Relaxed structures: P42/nmc ZrO2(100) on I41/amd TiO2(112)

3 cells of ZrO2(100) on 2 of TiO2(112), with [001] along [1-10]; the film is strained by +2.9% and +1.2% in the plane and −1.0% along its normal. The learned potential PET-MAD placed the film on the substrate, for up to three pairs of terminations. DFT then relaxed up to 6 Å on each side of the interface, with the rest of the substrate held and the rest of the film rigid, and the same atoms of each slab alone.

The interface (130 O, 32 Ti and 33 Zr atoms), relaxed in r2SCAN+rVV10:
195
Lattice="5.3533 0 0 0 10.9188 0 0 0 51.2" pbc="T T F"
O 5.276 2.22 6.54
O 4.09 4.95 6.542
O 5.276 7.679 6.54
O 4.09 10.409 6.542
Ti 4.228 1.005 7.527
Ti 5.136 3.733 7.527
Ti 4.228 6.464 7.527
Ti 5.136 9.193 7.527
O 0.067 0.151 8.521
O 3.947 2.88 8.522
O 0.067 5.61 8.521
O 3.947 8.339 8.522
O 2.679 0.786 8.782
O 1.334 3.515 8.784
O 2.679 6.245 8.782
O 1.334 8.975 8.784
Ti 2.595 2.453 9.809
Ti 1.419 5.182 9.806
Ti 2.595 7.912 9.809
Ti 1.419 10.641 9.806
O 1.326 1.464 10.775
O 2.688 4.193 10.776
O 1.326 6.923 10.775
O 2.688 9.653 10.776
O 3.99 2.121 11.16
O 0.023 4.851 11.158
O 3.99 7.58 11.16
O 0.023 10.311 11.158
Ti 0 1.102 12.121
Ti 4.015 3.832 12.121
Ti 0 6.561 12.121
Ti 4.015 9.291 12.121
O 4.015 0.102 13.094
O 0 2.831 13.094
O 4.015 5.561 13.094
O 0 8.291 13.094
O 1.338 0.79 13.481
O 2.677 3.52 13.481
O 1.338 6.249 13.481
O 2.677 8.979 13.481
Ti 1.338 2.519 14.454
Ti 2.677 5.249 14.454
Ti 1.338 7.979 14.454
Ti 2.677 10.709 14.454
O 2.677 1.519 15.427
O 1.338 4.249 15.427
O 2.677 6.978 15.427
O 1.338 9.708 15.427
O 0 2.208 15.814
O 4.015 4.937 15.814
O 0 7.667 15.814
O 4.015 10.397 15.814
Ti 4.015 1.207 16.787
Ti 0 3.937 16.787
Ti 4.015 6.667 16.787
Ti 0 9.396 16.787
O 0 0.207 17.759
O 4.015 2.937 17.759
O 0 5.666 17.759
O 4.015 8.396 17.759
O 2.677 0.895 18.147
O 1.338 3.625 18.147
O 2.677 6.355 18.147
O 1.338 9.084 18.147
Ti 2.677 2.625 19.119
Ti 1.338 5.354 19.119
Ti 2.677 8.084 19.119
Ti 1.338 10.814 19.119
O 1.265 1.648 20.006
O 2.656 4.348 20.149
O 1.324 7.046 20.085
O 2.705 9.82 20.071
O 4.022 7.73 20.444
O 3.967 2.307 20.524
O 5.334 4.968 20.511
O 0.03 10.488 20.466
Ti 4.115 9.42 21.33
Ti 5.27 1.313 21.434
Ti 3.999 4.082 21.499
Ti 0.054 6.659 21.55
O 5.335 8.398 22.405
O 4.137 0.237 22.504
O 1.488 1.036 22.515
O 5.293 2.955 22.555
O 4.05 5.693 22.574
O 2.82 9.096 22.674
O 1.377 6.38 22.771
O 2.717 3.639 22.917
Ti 1.509 8.253 23.533
Ti 2.481 0.018 23.562
Ti 1.413 2.78 23.753
Ti 2.706 5.459 24.1
O 1.223 9.836 24.374
O 2.304 1.371 24.825
O 1.272 4.293 24.8
O 2.306 7.326 24.937
O 3.527 5.108 25.573
O 0.739 2.502 26.718
O 3.292 9.905 26.68
O 0.767 9.893 26.844
Zr 1.987 4.227 26.885
Zr 1.938 8.203 26.901
Zr 1.962 0.774 26.981
O 3.259 2.538 26.976
O 1.137 6.208 27.032
Zr 4.731 2.548 28.332
Zr 4.637 9.851 28.27
O 3.408 4.651 28.446
O 3.345 7.881 28.351
O 3.256 0.662 28.598
O 0.538 0.765 28.616
O 0.696 4.241 28.629
O 0.622 8.13 28.625
Zr 5.144 6.164 28.671
O 1.292 6.196 30.237
O 4.001 2.669 30.277
Zr 2.377 4.348 30.32
Zr 2.361 8.066 30.339
O 4.028 9.691 30.273
Zr 2.251 0.748 30.415
O 3.978 6.263 30.376
O 1.393 2.572 30.5
O 1.406 9.842 30.509
O 0.692 0.747 32.101
O 3.374 0.748 32.102
Zr 5.043 2.566 32.102
O 0.692 4.386 32.101
O 3.374 4.388 32.102
Zr 5.043 6.206 32.102
O 0.692 8.026 32.101
O 3.374 8.027 32.102
Zr 5.043 9.845 32.102
Zr 2.343 0.743 33.883
O 1.337 2.561 33.881
O 4.01 2.558 33.882
Zr 2.343 4.382 33.883
O 1.337 6.201 33.881
O 4.01 6.198 33.882
Zr 2.343 8.022 33.883
O 1.337 9.84 33.881
O 4.01 9.837 33.882
O 0.692 0.747 35.663
O 3.374 0.748 35.663
Zr 5.043 2.566 35.663
O 0.692 4.386 35.663
O 3.374 4.388 35.663
Zr 5.043 6.206 35.663
O 0.692 8.026 35.663
O 3.374 8.027 35.663
Zr 5.043 9.845 35.663
Zr 2.343 0.743 37.445
O 1.337 2.561 37.443
O 4.01 2.558 37.444
Zr 2.343 4.382 37.445
O 1.337 6.201 37.443
O 4.01 6.198 37.444
Zr 2.343 8.022 37.445
O 1.337 9.84 37.443
O 4.01 9.837 37.444
O 0.692 0.747 39.224
O 3.374 0.748 39.224
Zr 5.043 2.566 39.225
O 0.692 4.386 39.224
O 3.374 4.388 39.224
Zr 5.043 6.206 39.225
O 0.692 8.026 39.224
O 3.374 8.027 39.224
Zr 5.043 9.845 39.225
Zr 2.269 0.749 40.875
O 1.349 2.567 40.871
Zr 2.269 4.389 40.875
O 1.349 6.207 40.871
Zr 2.269 8.029 40.875
O 1.349 9.847 40.871
O 4.004 2.565 41.047
O 4.004 6.205 41.047
O 4.004 9.844 41.047
O 3.078 0.747 42.796
O 3.078 4.387 42.796
O 3.078 8.026 42.796
O 0.334 0.745 42.857
O 0.334 4.385 42.857
O 0.334 8.024 42.857
Zr 4.501 2.565 43.118
Zr 4.501 6.204 43.118
Zr 4.501 9.844 43.118
Zr 1.758 0.745 44.317
Zr 1.758 4.385 44.317
Zr 1.758 8.024 44.317
O 3.109 2.568 44.61
O 3.109 6.207 44.61
O 3.109 9.847 44.61
O 0.634 2.565 44.666
O 0.634 6.205 44.666
O 0.634 9.844 44.666

The strained slab of P42/nmc ZrO2(100) alone (66 O and 33 Zr atoms), relaxed in r2SCAN+rVV10:
99
Lattice="5.3533 0 0 0 10.9188 0 0 0 32" pbc="T T F"
O 0.601 2.552 7.013
O 0.601 6.191 7.013
O 0.601 9.831 7.013
O 3.081 2.551 7.071
O 3.081 6.191 7.071
O 3.081 9.831 7.071
Zr 1.736 0.732 7.356
Zr 1.736 4.371 7.356
Zr 1.736 8.011 7.356
Zr 4.48 2.552 8.556
Zr 4.48 6.191 8.556
Zr 4.48 9.831 8.556
O 0.336 0.732 8.828
O 0.336 4.372 8.828
O 0.336 8.011 8.828
O 3.079 0.732 8.865
O 3.079 4.371 8.865
O 3.079 8.011 8.865
O 3.982 2.552 10.619
O 3.982 6.191 10.619
O 3.982 9.831 10.619
Zr 2.247 0.733 10.784
O 1.329 2.552 10.791
Zr 2.247 4.372 10.784
O 1.329 6.192 10.792
Zr 2.247 8.012 10.784
O 1.329 9.831 10.791
O 0.673 0.732 12.439
O 3.354 0.734 12.439
Zr 5.024 2.552 12.44
O 0.673 4.372 12.439
O 3.354 4.373 12.439
Zr 5.024 6.191 12.44
O 0.673 8.011 12.439
O 3.354 8.013 12.439
Zr 5.024 9.831 12.44
Zr 2.324 0.728 14.221
O 1.318 2.547 14.219
O 3.99 2.543 14.22
Zr 2.324 4.368 14.221
O 1.318 6.186 14.219
O 3.99 6.183 14.22
Zr 2.324 8.008 14.221
O 1.318 9.826 14.219
O 3.99 9.823 14.22
O 0.673 0.732 16
O 3.354 0.734 16.001
Zr 5.024 2.552 16.001
O 0.673 4.372 16
O 3.354 4.373 16.001
Zr 5.024 6.191 16.001
O 0.673 8.011 16
O 3.354 8.013 16.001
Zr 5.024 9.831 16.001
Zr 2.324 0.728 17.783
O 1.318 2.547 17.78
O 3.99 2.543 17.782
Zr 2.324 4.368 17.783
O 1.318 6.186 17.78
O 3.99 6.183 17.782
Zr 2.324 8.008 17.783
O 1.318 9.826 17.78
O 3.99 9.823 17.782
O 0.673 0.732 19.562
O 3.354 0.734 19.562
Zr 5.024 2.552 19.562
O 0.673 4.372 19.562
O 3.354 4.373 19.562
Zr 5.024 6.191 19.562
O 0.673 8.011 19.562
O 3.354 8.013 19.562
Zr 5.024 9.831 19.562
Zr 2.25 0.735 21.213
O 1.33 2.553 21.209
Zr 2.25 4.375 21.213
O 1.33 6.193 21.209
Zr 2.25 8.014 21.213
O 1.33 9.832 21.209
O 3.985 2.551 21.385
O 3.985 6.19 21.385
O 3.985 9.83 21.385
O 3.058 0.733 23.134
O 3.058 4.372 23.134
O 3.058 8.012 23.134
O 0.314 0.731 23.195
O 0.314 4.37 23.195
O 0.314 8.01 23.195
Zr 4.481 2.55 23.456
Zr 4.481 6.19 23.456
Zr 4.481 9.829 23.456
Zr 1.739 0.731 24.655
Zr 1.739 4.37 24.655
Zr 1.739 8.01 24.655
O 3.09 2.553 24.948
O 3.09 6.193 24.948
O 3.09 9.832 24.948
O 0.615 2.55 25.004
O 0.615 6.19 25.004
O 0.615 9.83 25.004
